Relaxed structures from a DFT study of Mn on Ga's site at the inversion domain boundary of the type IDB* on (10-10) in GaN (P63mc)

They can include metastable forms and reference structures, such as a clean host or a free molecule. Learned potentials proposed many of the starting structures, and made any amorphous part.

A guest at one site (Ga143MnN144, charge -1, net moment 5 μB), relaxed in r2SCAN:
288
Lattice="9.551 0 0 0 10.3685 0 0 0 33.1744" pbc="T T T"
N 3.192 3.195 0.845
N 6.358 3.195 0.845
N -0.001 3.196 0.863
Ga 0 5.147 0.879
Ga 3.182 5.144 0.878
Ga 6.368 5.144 0.878
N 0 8.387 0.867
N 3.186 8.384 0.866
N 6.364 8.384 0.866
Ga 0 10.342 0.884
Ga 3.183 10.339 0.88
Ga 6.367 10.339 0.88
N 1.595 0.605 1.788
N 4.775 0.609 1.789
N 7.955 0.605 1.788
Ga 1.599 2.566 1.799
Ga 4.775 2.566 1.795
Ga 7.951 2.566 1.799
N 1.591 5.798 1.777
N 4.775 5.788 1.79
N 7.959 5.798 1.777
Ga 1.593 7.742 1.79
Ga 4.775 7.741 1.795
Ga 7.957 7.742 1.79
N 1.676 3.238 3.575
N 4.775 3.194 3.632
N 7.874 3.238 3.575
Ga 1.598 5.148 3.63
Ga 4.775 5.142 3.639
Ga 7.952 5.148 3.63
N 1.602 8.366 3.623
N 4.775 8.387 3.627
N 7.948 8.366 3.623
Ga 1.583 10.329 3.64
Ga 4.775 10.343 3.637
Ga 7.967 10.329 3.64
Ga 3.174 2.561 4.532
Ga 6.376 2.561 4.532
Ga 0 7.744 4.542
Ga 3.186 7.738 4.542
Ga 6.364 7.738 4.542
N -0.001 0.493 4.554
N 3.183 0.603 4.55
N 6.367 0.603 4.55
Mn -0.001 2.554 4.557
N -0.001 5.791 4.552
N 3.191 5.797 4.556
N 6.359 5.797 4.556
N 3.183 3.203 6.392
N 6.367 3.203 6.392
Ga 0 5.15 6.408
Ga 3.182 5.146 6.394
Ga 6.368 5.146 6.394
N 0 8.374 6.4
N 3.186 8.396 6.387
N 6.365 8.396 6.387
Ga 0 10.326 6.39
Ga 3.179 10.342 6.395
Ga 6.371 10.341 6.395
N 0 3.25 6.516
N 1.591 0.588 7.292
N 4.775 0.593 7.285
N 7.959 0.588 7.292
Ga 1.585 2.579 7.282
Ga 4.775 2.575 7.267
Ga 7.965 2.579 7.282
N 1.602 5.791 7.284
N 4.775 5.777 7.284
N 7.948 5.791 7.284
Ga 1.595 7.759 7.27
Ga 4.775 7.757 7.266
Ga 7.955 7.759 7.27
Ga 1.593 0.651 9.226
Ga 4.775 0.656 9.222
Ga 7.957 0.651 9.226
N 1.602 2.624 9.25
N 4.775 2.636 9.228
N 7.948 2.624 9.25
Ga 1.593 5.837 9.219
Ga 4.775 5.837 9.221
Ga 7.957 5.837 9.219
N 1.593 7.821 9.229
N 4.775 7.818 9.224
N 7.957 7.821 9.229
N 0 0.022 10.124
N 3.187 0.022 10.124
N 6.363 0.022 10.124
Ga 0 3.259 10.092
Ga 3.186 3.262 10.105
Ga 6.364 3.262 10.105
N 0 5.207 10.116
N 3.184 5.208 10.121
N 6.366 5.208 10.121
Ga 0 8.448 10.097
Ga 3.185 8.448 10.098
Ga 6.366 8.448 10.098
Ga -0.001 5.859 11.948
Ga 0 0.679 11.952
Ga 3.184 0.677 11.953
Ga 6.366 0.677 11.953
N 0 2.628 11.958
N 3.187 2.627 11.964
N 6.363 2.627 11.964
Ga 3.184 5.861 11.952
Ga 6.367 5.861 11.952
N 0 7.809 11.955
N 3.184 7.811 11.956
N 6.366 7.811 11.956
N 1.591 0.034 12.873
N 4.775 0.034 12.875
N 7.959 0.034 12.873
Ga 1.591 3.264 12.863
Ga 4.775 3.265 12.87
Ga 7.959 3.263 12.863
N 1.591 5.218 12.872
N 4.775 5.219 12.874
N 7.959 5.218 12.872
Ga 1.591 8.448 12.861
Ga 4.775 8.448 12.863
Ga 7.959 8.448 12.861
Ga 1.591 0.675 14.704
Ga 4.775 0.675 14.706
Ga 7.959 0.675 14.704
N 1.591 2.628 14.712
N 4.775 2.628 14.716
N 7.959 2.628 14.712
Ga 1.591 5.859 14.703
Ga 4.775 5.86 14.705
Ga 7.959 5.859 14.703
N 1.591 7.812 14.71
N 4.775 7.813 14.711
N 7.959 7.812 14.71
N 0 0.036 15.628
N 3.183 0.036 15.629
N 6.367 0.036 15.629
Ga 0 3.267 15.622
Ga 3.182 3.267 15.623
Ga 6.368 3.267 15.623
N 0 5.221 15.627
N 3.183 5.221 15.628
N 6.367 5.221 15.628
Ga 0 8.451 15.621
Ga 3.183 8.451 15.622
Ga 6.367 8.451 15.622
Ga 0 0.675 17.461
Ga 3.183 0.675 17.462
Ga 6.367 0.675 17.462
N 0 2.629 17.465
N 3.183 2.629 17.466
N 6.367 2.629 17.466
Ga 0 5.86 17.46
Ga 3.183 5.86 17.461
Ga 6.367 5.86 17.461
N 0 7.813 17.464
N 3.183 7.813 17.465
N 6.367 7.813 17.465
N 1.591 0.037 18.383
N 4.775 0.037 18.383
N 7.959 0.037 18.383
Ga 1.591 3.268 18.379
Ga 4.775 3.268 18.379
Ga 7.959 3.268 18.379
N 1.591 5.221 18.382
N 4.775 5.221 18.382
N 7.959 5.221 18.382
Ga 1.591 8.452 18.378
Ga 4.775 8.452 18.378
Ga 7.959 8.452 18.378
Ga 1.591 0.674 20.221
Ga 4.775 0.674 20.221
Ga 7.959 0.674 20.221
N 1.591 2.628 20.219
N 4.775 2.628 20.219
N 7.959 2.628 20.219
Ga 1.591 5.858 20.22
Ga 4.775 5.858 20.22
Ga 7.959 5.858 20.22
N 1.591 7.813 20.219
N 4.775 7.813 20.219
N 7.959 7.813 20.219
N 0 0.037 21.137
N 3.183 0.037 21.137
N 6.367 0.037 21.137
Ga 0 3.271 21.13
Ga 3.183 3.271 21.13
Ga 6.367 3.271 21.13
N 0 5.221 21.137
N 3.183 5.221 21.137
N 6.367 5.221 21.137
Ga 0 8.455 21.13
Ga 3.183 8.455 21.13
Ga 6.367 8.455 21.13
Ga 0 0.673 22.986
Ga 3.183 0.673 22.986
Ga 6.367 0.673 22.986
N -0.001 2.618 22.968
N 3.183 2.618 22.969
N 6.367 2.618 22.969
Ga 0 5.858 22.986
Ga 3.183 5.858 22.986
Ga 6.367 5.858 22.986
N -0.001 7.802 22.969
N 3.183 7.802 22.969
N 6.367 7.802 22.969
N 1.591 0.044 23.864
N 4.775 0.044 23.865
N 7.959 0.044 23.864
Ga 1.591 3.248 23.858
Ga 4.775 3.247 23.858
Ga 7.959 3.248 23.858
N 1.591 5.229 23.864
N 4.775 5.229 23.864
N 7.959 5.229 23.864
Ga 1.591 8.431 23.859
Ga 4.775 8.431 23.859
Ga 7.959 8.431 23.859
N 1.591 3.18 25.799
N 4.775 3.179 25.799
N 7.959 3.18 25.799
Ga 1.591 5.161 25.814
Ga 4.775 5.161 25.814
Ga 7.959 5.161 25.814
N 1.591 8.364 25.801
N 4.775 8.364 25.801
N 7.959 8.364 25.801
Ga 1.591 10.345 25.815
Ga 4.775 10.345 25.815
Ga 7.959 10.345 25.815
N -0.001 0.607 26.696
N 3.183 0.607 26.695
N 6.367 0.607 26.695
Ga -0.001 2.552 26.686
Ga 3.182 2.552 26.685
Ga 6.368 2.552 26.685
N -0.001 5.792 26.696
N 3.183 5.792 26.695
N 6.367 5.792 26.695
Ga -0.001 7.736 26.689
Ga 3.183 7.736 26.688
Ga 6.367 7.736 26.688
N -0.001 3.191 28.525
N 3.182 3.19 28.523
N 6.368 3.19 28.523
Ga 0 5.14 28.544
Ga 3.183 5.14 28.543
Ga 6.367 5.14 28.543
N -0.001 8.375 28.529
N 3.183 8.375 28.528
N 6.367 8.375 28.528
Ga -0.001 10.325 28.545
Ga 3.183 10.324 28.544
Ga 6.367 10.324 28.544
N 1.591 0.6 29.447
N 4.775 0.599 29.444
N 7.959 0.6 29.447
Ga 4.775 2.554 29.445
N 1.592 5.785 29.446
N 4.775 5.785 29.444
N 7.958 5.785 29.446
Ga 1.591 2.555 29.452
Ga 7.959 2.555 29.452
Ga 1.591 7.739 29.455
Ga 4.775 7.739 29.453
Ga 7.959 7.739 29.455
N 1.591 3.194 31.28
N 4.775 3.194 31.269
N 7.959 3.194 31.28
Ga 1.592 5.146 31.297
Ga 4.775 5.146 31.294
Ga 7.958 5.146 31.297
N 1.591 8.378 31.285
N 4.775 8.377 31.282
N 7.959 8.378 31.285
Ga 1.591 10.332 31.297
Ga 4.775 10.33 31.294
Ga 7.959 10.332 31.297
N -0.001 0.604 32.203
N 3.184 0.602 32.201
N 6.366 0.602 32.201
Ga 0 2.558 32.215
Ga 3.187 2.556 32.204
Ga 6.363 2.556 32.204
N 0 5.788 32.201
N 3.185 5.788 32.202
N 6.365 5.788 32.202
Ga 0 7.741 32.216
Ga 3.184 7.74 32.213
Ga 6.366 7.74 32.213

A guest at one site (Ga143MnN144, charge -1, net moment 5 μB), relaxed in r2SCAN:
288
Lattice="9.551 0 0 0 10.3685 0 0 0 33.1744" pbc="T T T"
N 3.194 3.204 0.863
N 6.368 3.196 0.867
N 9.541 3.204 0.863
Ga 3.187 5.148 0.875
Ga 6.368 5.149 0.88
Ga 9.548 5.148 0.875
N 0 8.379 0.864
N 3.184 8.379 0.864
N 6.368 8.381 0.868
Ga 0.009 10.34 0.869
Ga 3.176 10.34 0.869
Ga 6.368 10.335 0.88
N 1.592 0.645 1.673
N 4.776 0.602 1.787
N 7.959 0.602 1.787
Ga 1.592 2.553 1.782
Ga 4.775 2.553 1.793
Ga 7.961 2.553 1.793
N 1.592 5.77 1.777
N 4.777 5.793 1.79
N 7.958 5.793 1.79
Ga 1.592 7.732 1.8
Ga 4.772 7.748 1.795
Ga 7.963 7.748 1.795
N 1.592 3.197 3.629
N 4.783 3.203 3.624
N 7.952 3.203 3.624
Ga 4.779 5.148 3.634
Ga 7.956 5.148 3.634
Ga 1.592 5.154 3.634
N 1.592 8.266 3.629
N 4.776 8.377 3.631
N 7.959 8.377 3.631
Mn 1.592 10.329 3.627
Ga 4.767 10.34 3.645
Ga 7.969 10.34 3.645
Ga 3.191 2.546 4.545
Ga 6.368 2.54 4.536
Ga 9.544 2.546 4.545
Ga 0.007 7.725 4.537
Ga 3.177 7.725 4.537
Ga 6.368 7.741 4.538
N 3.27 0.641 4.609
N 6.368 0.596 4.551
N 9.466 0.641 4.609
N 3.194 5.767 4.56
N 6.368 5.789 4.555
N 9.541 5.767 4.56
N 0 3.207 6.401
N 3.184 3.207 6.401
N 6.368 3.197 6.388
Ga 3.185 5.144 6.4
Ga 6.368 5.143 6.395
Ga 9.55 5.144 6.4
N 3.187 8.385 6.389
N 6.368 8.387 6.387
N 9.548 8.385 6.389
Ga 3.192 10.337 6.392
Ga 6.368 10.336 6.395
Ga 9.543 10.337 6.392
N 1.592 0.585 7.293
N 4.785 0.581 7.312
N 7.95 0.581 7.312
Ga 1.592 2.564 7.267
Ga 4.775 2.559 7.269
Ga 7.96 2.559 7.269
N 1.592 5.78 7.284
N 4.779 5.775 7.287
N 7.956 5.775 7.287
Ga 1.592 7.763 7.262
Ga 4.776 7.758 7.266
Ga 7.96 7.758 7.266
Ga 1.592 0.655 9.224
Ga 4.78 0.656 9.236
Ga 7.955 0.656 9.236
N 1.592 2.637 9.228
N 4.777 2.64 9.23
N 7.959 2.64 9.23
Ga 1.592 5.844 9.22
Ga 4.777 5.841 9.223
Ga 7.959 5.841 9.223
N 1.592 7.825 9.223
N 4.776 7.823 9.225
N 7.959 7.823 9.225
N 0.001 0.028 10.127
N 3.184 0.028 10.127
N 6.368 0.026 10.138
Ga 0.001 3.267 10.096
Ga 3.183 3.267 10.096
Ga 6.368 3.268 10.099
N 0.001 5.214 10.12
N 3.183 5.214 10.12
N 6.368 5.213 10.123
Ga 0 8.453 10.095
Ga 3.184 8.453 10.095
Ga 6.368 8.451 10.099
Ga 0.001 0.682 11.956
Ga 3.183 0.682 11.956
Ga 6.368 0.682 11.962
N 0 2.632 11.956
N 3.184 2.632 11.956
N 6.368 2.632 11.958
Ga 0 5.866 11.951
Ga 3.184 5.866 11.951
Ga 6.368 5.865 11.954
N 0 7.815 11.954
N 3.184 7.815 11.954
N 6.368 7.814 11.956
N 1.592 0.038 12.876
N 4.774 0.038 12.878
N 7.961 0.038 12.878
Ga 1.592 3.268 12.863
Ga 4.775 3.268 12.864
Ga 7.96 3.268 12.864
N 1.592 5.223 12.872
N 4.775 5.223 12.873
N 7.96 5.223 12.873
Ga 1.592 8.453 12.862
Ga 4.775 8.453 12.863
Ga 7.96 8.453 12.863
Ga 1.592 0.679 14.706
Ga 4.775 0.679 14.708
Ga 7.96 0.679 14.708
N 1.592 2.632 14.711
N 4.775 2.632 14.711
N 7.96 2.632 14.711
Ga 1.592 5.863 14.704
Ga 4.775 5.863 14.704
Ga 7.96 5.863 14.704
N 1.592 7.816 14.71
N 4.775 7.816 14.71
N 7.96 7.816 14.71
N 0.001 0.039 15.63
N 3.183 0.039 15.63
N 6.368 0.039 15.629
Ga 0 3.27 15.623
Ga 3.184 3.27 15.623
Ga 6.368 3.27 15.623
N 0 5.224 15.628
N 3.184 5.224 15.628
N 6.368 5.224 15.627
Ga 0 8.454 15.622
Ga 3.184 8.454 15.622
Ga 6.368 8.454 15.622
Ga 0 0.678 17.463
Ga 3.184 0.678 17.463
Ga 6.368 0.678 17.463
N 0 2.631 17.465
N 3.184 2.631 17.465
N 6.368 2.631 17.465
Ga 0 5.862 17.462
Ga 3.184 5.862 17.462
Ga 6.368 5.862 17.462
N 0 7.815 17.464
N 3.184 7.815 17.464
N 6.368 7.815 17.464
N 1.592 0.039 18.383
N 4.776 0.039 18.383
N 7.959 0.039 18.383
Ga 1.592 3.27 18.38
Ga 4.776 3.27 18.379
Ga 7.959 3.27 18.379
N 1.592 5.223 18.382
N 4.776 5.223 18.382
N 7.959 5.223 18.382
Ga 1.592 8.454 18.379
Ga 4.776 8.454 18.379
Ga 7.959 8.454 18.379
Ga 1.592 0.675 20.221
Ga 4.776 0.675 20.221
Ga 7.959 0.675 20.221
N 1.592 2.63 20.219
N 4.776 2.63 20.219
N 7.959 2.63 20.219
Ga 1.592 5.859 20.221
Ga 4.776 5.859 20.221
Ga 7.959 5.859 20.221
N 1.592 7.814 20.219
N 4.776 7.814 20.219
N 7.959 7.814 20.219
N 0 0.038 21.137
N 3.184 0.038 21.137
N 6.368 0.038 21.137
Ga 0 3.272 21.131
Ga 3.184 3.272 21.131
Ga 6.368 3.272 21.131
N 0 5.222 21.137
N 3.184 5.222 21.137
N 6.368 5.222 21.137
Ga 0 8.456 21.13
Ga 3.184 8.456 21.13
Ga 6.368 8.456 21.13
Ga 0 0.673 22.986
Ga 3.184 0.673 22.986
Ga 6.368 0.673 22.986
N 0 2.618 22.969
N 3.184 2.618 22.969
N 6.368 2.618 22.969
Ga 0 5.858 22.987
Ga 3.184 5.858 22.987
Ga 6.368 5.857 22.987
N 0 7.802 22.968
N 3.184 7.802 22.968
N 6.368 7.802 22.968
N 1.592 0.044 23.863
N 4.775 0.044 23.862
N 7.96 0.044 23.862
Ga 1.592 3.247 23.86
Ga 4.776 3.247 23.86
Ga 7.96 3.247 23.86
N 1.592 5.229 23.865
N 4.776 5.229 23.864
N 7.96 5.229 23.864
Ga 1.592 8.431 23.859
Ga 4.776 8.431 23.859
Ga 7.96 8.431 23.859
N 1.592 3.18 25.801
N 4.775 3.18 25.8
N 7.96 3.18 25.8
Ga 1.592 5.161 25.816
Ga 4.775 5.161 25.815
Ga 7.96 5.161 25.815
N 1.592 8.364 25.8
N 4.775 8.364 25.799
N 7.96 8.364 25.799
Ga 1.592 10.345 25.814
Ga 4.775 10.345 25.813
Ga 7.96 10.345 25.813
N 0 0.607 26.693
N 3.184 0.607 26.693
N 6.368 0.608 26.689
Ga 0 2.552 26.689
Ga 3.184 2.552 26.689
Ga 6.368 2.552 26.687
N 0 5.791 26.696
N 3.184 5.791 26.696
N 6.368 5.791 26.694
Ga 0 7.736 26.689
Ga 3.184 7.736 26.689
Ga 6.368 7.736 26.686
N 0 3.19 28.528
N 3.184 3.19 28.528
N 6.368 3.191 28.525
Ga 0 5.14 28.546
Ga 3.184 5.14 28.546
Ga 6.368 5.14 28.544
N 0 8.374 28.527
N 3.184 8.374 28.527
N 6.368 8.374 28.525
Ga 0 10.325 28.543
Ga 3.184 10.325 28.543
Ga 6.368 10.324 28.536
N 1.592 0.6 29.442
N 4.78 0.6 29.437
N 7.956 0.6 29.437
N 1.592 5.784 29.448
N 4.777 5.784 29.446
N 7.959 5.784 29.446
Ga 1.592 2.554 29.456
Ga 4.777 2.554 29.453
Ga 7.959 2.554 29.453
Ga 1.592 7.74 29.455
Ga 4.777 7.738 29.453
Ga 7.959 7.738 29.453
N 1.592 3.193 31.286
N 4.777 3.194 31.282
N 7.958 3.194 31.282
Ga 1.592 5.146 31.298
Ga 4.776 5.146 31.296
Ga 7.959 5.146 31.296
N 1.592 8.379 31.283
N 4.778 8.376 31.281
N 7.957 8.376 31.281
Ga 1.592 10.335 31.296
Ga 4.781 10.33 31.287
Ga 7.955 10.33 31.287
N 3.197 0.601 32.179
N 6.368 0.602 32.201
N 9.539 0.601 32.179
Ga 3.186 2.55 32.214
Ga 6.368 2.555 32.212
Ga 9.549 2.55 32.214
N 3.185 5.789 32.2
N 6.368 5.786 32.205
N 9.55 5.789 32.2
Ga 0 7.743 32.213
Ga 3.184 7.743 32.213
Ga 6.368 7.74 32.214

A guest at one site (Ga143MnN144, charge -1, net moment 5 μB), relaxed in r2SCAN:
288
Lattice="9.551 0 0 0 10.3685 0 0 0 33.1744" pbc="T T T"
N 0 3.2 0.872
N 3.191 3.206 0.867
N 6.36 3.206 0.867
Ga 0 5.156 0.875
Ga 3.187 5.15 0.875
Ga 6.365 5.15 0.875
N 0 8.269 0.872
N 3.184 8.381 0.874
N 6.368 8.381 0.874
Mn 0 10.332 0.868
Ga 3.175 10.342 0.885
Ga 6.377 10.342 0.885
N 4.776 0.601 1.793
Ga 4.776 2.547 1.784
Ga 1.599 2.554 1.794
Ga 7.953 2.554 1.794
N 1.602 5.772 1.802
N 4.776 5.794 1.797
N 7.949 5.772 1.802
Ga 1.585 7.733 1.785
Ga 4.776 7.749 1.788
Ga 7.967 7.733 1.785
N 1.678 0.645 1.851
N 7.873 0.645 1.851
N 1.592 3.204 3.647
N 4.776 3.194 3.633
N 7.959 3.204 3.647
Ga 1.594 5.149 3.635
Ga 4.776 5.149 3.63
Ga 7.958 5.149 3.635
N 1.596 8.38 3.636
N 4.776 8.383 3.635
N 7.956 8.38 3.636
Ga 1.601 10.342 3.627
Ga 4.776 10.343 3.63
Ga 7.951 10.342 3.627
Ga 0 2.548 4.538
Ga 3.183 2.545 4.539
Ga 6.369 2.545 4.539
Ga 0 7.743 4.533
Ga 3.184 7.739 4.537
Ga 6.368 7.739 4.537
N 0 0.6 4.562
N 3.194 0.599 4.581
N 6.358 0.599 4.581
N 0 5.791 4.557
N 3.187 5.788 4.559
N 6.364 5.788 4.559
N 0 3.201 6.394
N 3.186 3.201 6.393
N 6.366 3.201 6.393
Ga 0 5.145 6.392
Ga 3.185 5.144 6.395
Ga 6.367 5.144 6.395
N 0 8.386 6.391
N 3.185 8.383 6.393
N 6.367 8.383 6.393
Ga 0 10.331 6.393
Ga 3.188 10.329 6.405
Ga 6.364 10.329 6.405
N 1.592 0.587 7.292
N 4.776 0.585 7.303
N 7.96 0.587 7.292
Ga 1.593 2.568 7.268
Ga 4.776 2.566 7.271
Ga 7.959 2.568 7.268
N 1.592 5.772 7.285
N 4.776 5.771 7.288
N 7.96 5.772 7.285
Ga 1.592 7.753 7.266
Ga 4.776 7.751 7.269
Ga 7.96 7.753 7.266
Ga 1.592 0.655 9.226
Ga 4.776 0.656 9.233
Ga 7.96 0.655 9.226
N 1.592 2.636 9.225
N 4.776 2.638 9.228
N 7.959 2.636 9.225
Ga 1.592 5.839 9.222
Ga 4.776 5.838 9.225
Ga 7.96 5.839 9.222
N 1.592 7.82 9.223
N 4.776 7.819 9.225
N 7.96 7.82 9.223
N 0 0.025 10.122
N 3.183 0.025 10.124
N 6.369 0.025 10.124
Ga 0 3.265 10.097
Ga 3.183 3.265 10.098
Ga 6.368 3.265 10.098
N 0 5.21 10.119
N 3.183 5.21 10.12
N 6.368 5.21 10.12
Ga 0 8.449 10.096
Ga 3.184 8.449 10.097
Ga 6.368 8.449 10.097
Ga 0 0.679 11.954
Ga 3.183 0.679 11.956
Ga 6.368 0.679 11.956
N 0 2.629 11.952
N 3.184 2.629 11.954
N 6.368 2.629 11.954
Ga 0 5.863 11.952
Ga 3.184 5.863 11.953
Ga 6.368 5.863 11.953
N 0 7.813 11.952
N 3.184 7.813 11.952
N 6.368 7.813 11.952
N 1.592 0.036 12.872
N 4.776 0.036 12.872
N 7.96 0.036 12.872
Ga 1.592 3.266 12.863
Ga 4.776 3.266 12.863
Ga 7.96 3.266 12.863
N 1.592 5.221 12.87
N 4.776 5.221 12.87
N 7.96 5.221 12.87
Ga 1.592 8.45 12.863
Ga 4.776 8.45 12.863
Ga 7.96 8.45 12.863
Ga 1.592 0.676 14.706
Ga 4.776 0.676 14.706
Ga 7.96 0.676 14.706
N 1.592 2.63 14.708
N 4.776 2.63 14.708
N 7.96 2.63 14.708
Ga 1.592 5.861 14.705
Ga 4.776 5.861 14.705
Ga 7.96 5.861 14.705
N 1.592 7.814 14.707
N 4.776 7.814 14.707
N 7.96 7.814 14.707
N 0 0.037 15.625
N 3.184 0.037 15.625
N 6.368 0.037 15.625
Ga 0 3.268 15.623
Ga 3.184 3.268 15.623
Ga 6.368 3.268 15.623
N 0 5.222 15.625
N 3.184 5.222 15.625
N 6.368 5.222 15.625
Ga 0 8.452 15.622
Ga 3.184 8.452 15.622
Ga 6.368 8.452 15.622
Ga 0 0.676 17.462
Ga 3.184 0.676 17.462
Ga 6.368 0.676 17.462
N 0 2.629 17.462
N 3.184 2.629 17.462
N 6.368 2.629 17.462
Ga 0 5.86 17.462
Ga 3.184 5.86 17.462
Ga 6.368 5.86 17.462
N 0 7.813 17.461
N 3.184 7.813 17.461
N 6.368 7.813 17.461
N 1.592 0.037 18.379
N 4.776 0.037 18.379
N 7.96 0.037 18.379
Ga 1.592 3.268 18.379
Ga 4.776 3.268 18.379
Ga 7.96 3.268 18.379
N 1.592 5.221 18.379
N 4.776 5.221 18.379
N 7.96 5.221 18.379
Ga 1.592 8.452 18.379
Ga 4.776 8.452 18.379
Ga 7.96 8.452 18.379
Ga 1.592 0.673 20.22
Ga 4.776 0.673 20.221
Ga 7.96 0.673 20.22
N 1.592 2.628 20.216
N 4.776 2.628 20.216
N 7.96 2.628 20.216
Ga 1.592 5.857 20.221
Ga 4.776 5.857 20.221
Ga 7.96 5.857 20.221
N 1.592 7.812 20.215
N 4.776 7.812 20.215
N 7.96 7.812 20.215
N 0 0.036 21.133
N 3.184 0.036 21.132
N 6.368 0.036 21.132
Ga 0 3.27 21.131
Ga 3.184 3.27 21.131
Ga 6.368 3.27 21.131
N 0 5.22 21.134
N 3.184 5.22 21.134
N 6.368 5.22 21.134
Ga 0 8.454 21.131
Ga 3.184 8.454 21.13
Ga 6.368 8.454 21.13
Ga 0 0.672 22.986
Ga 3.183 0.672 22.984
Ga 6.368 0.672 22.984
N 0 2.617 22.967
N 3.184 2.617 22.966
N 6.368 2.617 22.966
Ga 0 5.856 22.987
Ga 3.183 5.856 22.986
Ga 6.368 5.856 22.986
N 0 7.801 22.966
N 3.183 7.8 22.965
N 6.368 7.8 22.965
N 1.592 0.042 23.859
N 4.776 0.041 23.854
N 7.959 0.042 23.859
Ga 1.592 3.246 23.861
Ga 4.776 3.246 23.859
Ga 7.96 3.246 23.861
N 1.592 5.227 23.862
N 4.776 5.227 23.86
N 7.96 5.227 23.862
Ga 1.592 8.43 23.86
Ga 4.776 8.428 23.857
Ga 7.96 8.43 23.86
N 1.592 3.18 25.799
N 4.776 3.181 25.797
N 7.96 3.18 25.799
Ga 1.592 5.161 25.817
Ga 4.776 5.161 25.815
Ga 7.96 5.161 25.817
N 1.592 8.364 25.798
N 4.776 8.363 25.795
N 7.959 8.364 25.798
Ga 1.592 10.346 25.814
Ga 4.776 10.345 25.806
Ga 7.959 10.346 25.814
N 0 0.609 26.688
N 3.188 0.608 26.683
N 6.364 0.608 26.683
Ga 0 2.552 26.691
Ga 3.185 2.553 26.688
Ga 6.367 2.553 26.688
N 0 5.793 26.694
N 3.185 5.792 26.692
N 6.367 5.792 26.692
Ga 0 7.738 26.69
Ga 3.185 7.737 26.688
Ga 6.367 7.737 26.688
N 0 3.193 28.529
N 3.185 3.194 28.524
N 6.366 3.194 28.524
Ga 0 5.142 28.547
Ga 3.184 5.143 28.545
Ga 6.367 5.143 28.545
N 0 8.379 28.525
N 3.187 8.375 28.523
N 6.365 8.375 28.523
Ga 0 10.331 28.544
Ga 3.189 10.326 28.535
Ga 6.363 10.326 28.535
N 1.605 0.602 29.422
N 4.776 0.603 29.443
N 7.947 0.602 29.422
N 1.594 5.79 29.443
N 4.776 5.787 29.448
N 7.958 5.79 29.443
Ga 1.594 2.553 29.455
Ga 4.776 2.557 29.453
Ga 7.958 2.553 29.455
Ga 1.593 7.745 29.454
Ga 4.776 7.743 29.455
Ga 7.959 7.745 29.454
N 1.602 3.205 31.28
N 4.776 3.198 31.284
N 7.949 3.205 31.28
Ga 1.595 5.149 31.293
Ga 7.957 5.149 31.293
Ga 4.776 5.15 31.298
N 1.592 8.38 31.281
N 4.776 8.382 31.285
N 7.959 8.38 31.281
Ga 1.584 10.341 31.286
Ga 4.776 10.337 31.298
Ga 7.968 10.341 31.286
N 0 0.647 32.09
N 3.184 0.604 32.203
N 6.368 0.604 32.203
Ga 0 2.556 32.2
Ga 3.183 2.556 32.211
Ga 6.369 2.556 32.211
N 0 5.773 32.194
N 3.185 5.795 32.207
N 6.366 5.795 32.207
Ga 0 7.735 32.217
Ga 3.18 7.751 32.213
Ga 6.372 7.751 32.213
